Relaxed point defects in In2Mg13PbAg4Te20 (I-4)

Each is one defect in a periodic cell, named by the atoms that it adds and removes. Nearby atoms may have rearranged, and its site needn't be the most stable one. Unless it was free, the lattice is the bulk crystal's, which may come from another functional.

One Ag vacancy (Ag7In4Mg26Pb2Te40), relaxed in r2SCAN+rVV10:
79
Lattice="0 0 12.892 14.4208 0 0 14.4208 14.4208 12.892" pbc="T T T"
In 0.057 0.004 0.055
Te 2.356 0.764 1.418
In 7.182 0.079 3.17
Mg 11.54 1.462 3.176
Mg 15.946 2.76 3.206
Te 9.376 0.743 4.81
Te 13.725 2.141 4.797
Te 3.615 3.582 4.826
Te 7.941 5.016 4.84
Mg 4.28 1.429 6.413
Ag 17.306 5.723 6.427
In 7.199 7.191 6.447
Mg 0.015 0.005 6.455
Ag 8.69 2.877 6.467
Mg 13.034 4.249 6.482
Te 6.47 2.233 8.014
Te 10.854 3.609 8.042
Te 9.382 7.942 8.045
Te 2.159 0.736 8.082
Te 15.182 5.008 8.088
Te 19.445 6.456 8.06
Mg 11.554 1.452 9.619
Mg 10.093 5.729 9.632
Mg 18.748 8.682 9.629
In 14.432 7.202 9.669
Mg 23.077 10.075 9.731
Mg 15.966 2.892 9.789
Mg 5.69 4.321 9.791
Te 9.414 0.771 11.344
Te 13.691 2.152 11.297
Te 7.937 5.063 11.286
Te 12.249 6.465 11.278
Te 16.605 7.935 11.285
Te 20.88 9.402 11.297
Te 10.814 10.803 11.289
Te 15.151 12.244 11.293
Te 3.665 3.465 11.424
Mg 17.395 5.719 12.798
Mg 11.488 8.638 12.849
Ag 12.946 4.296 12.907
Mg 21.62 7.224 12.892
Ag 15.91 10.106 12.903
Mg 20.158 11.586 12.89
Ag 24.492 12.962 12.878
Mg 8.538 2.921 12.99
Te 6.29 2.115 14.395
Te 15.187 4.95 14.422
Te 13.683 9.435 14.445
Te 10.771 3.584 14.483
Te 19.475 6.47 14.508
Te 9.364 7.95 14.511
Te 18.046 10.836 14.508
Te 22.342 12.26 14.512
Te 26.668 13.673 14.483
Mg 18.774 8.671 16.046
Mg 17.297 13.03 16.02
Mg 5.759 4.254 16.102
Mg 10.071 5.74 16.053
Pb 14.438 7.181 16.102
Mg 23.084 10.113 16.153
Mg 12.962 11.563 16.187
Te 25.22 10.836 17.741
Te 15.173 12.283 17.714
Te 19.456 13.693 17.709
Te 12.203 6.445 17.793
Te 16.656 7.96 17.797
Te 20.885 9.39 17.756
Ag 11.532 8.677 19.321
Mg 24.538 13.007 19.297
Mg 15.862 10.168 19.387
Ag 20.142 11.555 19.353
Te 22.358 12.214 20.912
Te 26.682 13.685 20.94
Te 13.687 9.381 20.951
Te 18.008 10.839 20.976
Mg 12.951 11.535 22.602
Mg 17.346 12.998 22.584
Pb 21.553 14.417 22.627
Te 19.344 13.892 24.375
